Relaxed surfaces of Ti5S8 (C2/m)

Miller indices refer to the conventional cell with roughly a = 11.8 Å, b = 6.8 Å, c = 8.2 Å, beta = 136.0°. A slab's termination, or an adsorbate's site, needn't be the most stable one. Unless it was free, the lattice is the bulk crystal's, which may come from another functional.

A (001) slab (32 S and 20 Ti atoms), relaxed in r2SCAN:
52
Lattice="6.8661 0 0 -0.0333 11.9116 0 0 0 26.2353" pbc="T T F"
Ti 6.827 11.897 7.805
S 6.792 9.821 8.729
S 1.727 0.999 8.842
S 5.052 0.981 8.75
S 3.372 3.987 8.776
S 6.819 3.98 8.774
S 1.664 6.935 8.759
S 5.086 6.925 8.842
S 3.372 9.882 8.806
Ti 5.095 3.088 10.217
Ti 1.66 3.164 10.222
Ti -0.003 5.963 10.177
Ti 3.333 5.961 10.183
Ti 1.708 8.844 10.245
Ti 5.038 8.878 10.242
Ti 3.417 11.734 10.285
Ti 6.72 11.819 10.301
S 3.391 1.972 11.598
S 6.814 1.997 11.628
S 1.658 4.986 11.65
S 5.091 4.972 11.679
S 3.367 7.887 11.72
S 6.796 7.914 11.678
S 5.041 10.838 11.694
S 1.658 10.861 11.692
Ti 5.086 2.968 13.08
Ti 1.629 8.875 13.155
S 1.674 1.006 14.541
S 5.057 0.982 14.543
S 3.348 3.956 14.516
S 6.786 3.929 14.557
S 1.624 6.871 14.556
S 5.057 6.857 14.585
S 6.767 9.846 14.607
S 3.324 9.871 14.637
Ti 6.861 0.025 15.934
Ti 3.298 0.11 15.951
Ti 1.677 2.965 15.993
Ti 5.007 2.999 15.99
Ti 5.055 8.679 16.013
Ti 1.62 8.755 16.018
Ti 3.382 5.883 16.052
Ti 6.718 5.88 16.059
S 3.343 1.962 17.43
S 1.629 4.918 17.394
S 4.988 10.844 17.393
S 6.789 2.022 17.506
S 5.051 4.909 17.476
S 3.343 7.856 17.459
S 6.762 7.863 17.462
S 1.663 10.863 17.485
Ti 6.72 11.858 18.43

A (001) slab with Cl added as an adsorbate (1 Cl, 32 S and 20 Ti atoms), relaxed in r2SCAN with the first 27 atoms held:
53
Lattice="6.8661 0 0 -0.0333 11.9116 0 0 0 26.2353" pbc="T T F"
Ti 6.827 11.897 6.555
S 5.052 0.981 7.5
S 3.372 3.987 7.526
S 6.819 3.98 7.524
S 1.664 6.935 7.509
S 6.792 9.821 7.479
S 1.727 0.999 7.592
S 5.086 6.925 7.592
S 3.372 9.882 7.556
Ti -0.003 5.963 8.927
Ti 3.333 5.961 8.933
Ti 5.095 3.088 8.967
Ti 1.66 3.164 8.972
Ti 1.708 8.844 8.995
Ti 5.038 8.878 8.992
Ti 3.417 11.734 9.035
Ti 6.72 11.819 9.051
S 3.391 1.972 10.348
S 6.814 1.997 10.378
S 1.658 4.986 10.4
S 5.091 4.972 10.429
S 6.796 7.914 10.428
S 5.041 10.838 10.444
S 1.658 10.861 10.442
S 3.367 7.887 10.47
Ti 5.086 2.968 11.83
Ti 1.629 8.875 11.905
S 1.667 0.995 13.271
S 5.057 0.977 13.261
S 3.347 3.945 13.273
S 6.784 3.927 13.316
S 1.622 6.88 13.318
S 5.053 6.867 13.347
S 6.76 9.849 13.326
S 3.321 9.876 13.386
Ti 6.858 0.018 14.633
Ti 3.306 0.096 14.709
Ti 1.684 2.939 14.745
Ti 5.01 2.975 14.742
Ti 3.382 5.893 14.816
Ti 6.716 5.883 14.811
Ti 5.05 8.708 14.774
Ti 1.609 8.784 14.778
S 1.624 4.906 16.133
S 5.035 10.885 16.123
S 3.346 1.95 16.176
S 6.788 1.944 16.221
S 5.05 4.901 16.218
S 3.337 7.869 16.207
S 6.755 7.873 16.205
S 1.611 10.902 16.207
Ti 6.717 11.845 17.365
Cl 6.675 11.73 19.572

A (001) slab with OH added as an adsorbate (1 H, 1 O, 32 S and 20 Ti atoms), relaxed in r2SCAN with the first 27 atoms held:
54
Lattice="6.8661 0 0 -0.0333 11.9116 0 0 0 26.2353" pbc="T T F"
Ti 6.827 11.897 6.555
S 5.052 0.981 7.5
S 3.372 3.987 7.526
S 6.819 3.98 7.524
S 1.664 6.935 7.509
S 6.792 9.821 7.479
S 1.727 0.999 7.592
S 5.086 6.925 7.592
S 3.372 9.882 7.556
Ti -0.003 5.963 8.927
Ti 3.333 5.961 8.933
Ti 5.095 3.088 8.967
Ti 1.66 3.164 8.972
Ti 1.708 8.844 8.995
Ti 5.038 8.878 8.992
Ti 3.417 11.734 9.035
Ti 6.72 11.819 9.051
S 3.391 1.972 10.348
S 6.814 1.997 10.378
S 1.658 4.986 10.4
S 5.091 4.972 10.429
S 6.796 7.914 10.428
S 5.041 10.838 10.444
S 1.658 10.861 10.442
S 3.367 7.887 10.47
Ti 5.086 2.968 11.83
Ti 1.629 8.875 11.905
S 1.663 0.995 13.274
S 5.054 0.977 13.26
S 3.346 3.945 13.273
S 6.783 3.927 13.317
S 1.62 6.88 13.319
S 5.05 6.868 13.349
S 6.756 9.846 13.322
S 3.318 9.875 13.388
Ti 6.852 0.009 14.619
Ti 3.306 0.095 14.71
Ti 1.686 2.943 14.747
Ti 5.008 2.978 14.743
Ti 3.381 5.897 14.816
Ti 6.713 5.883 14.81
Ti 5.047 8.71 14.776
Ti 1.605 8.783 14.781
S 1.622 4.906 16.136
S 5.035 10.887 16.124
S 3.345 1.95 16.179
S 6.786 1.938 16.217
S 5.047 4.901 16.221
S 3.333 7.869 16.211
S 6.752 7.873 16.209
S 1.607 10.902 16.205
Ti 6.717 11.84 17.385
O 6.689 11.66 19.163
H 6.71 11.409 20.086
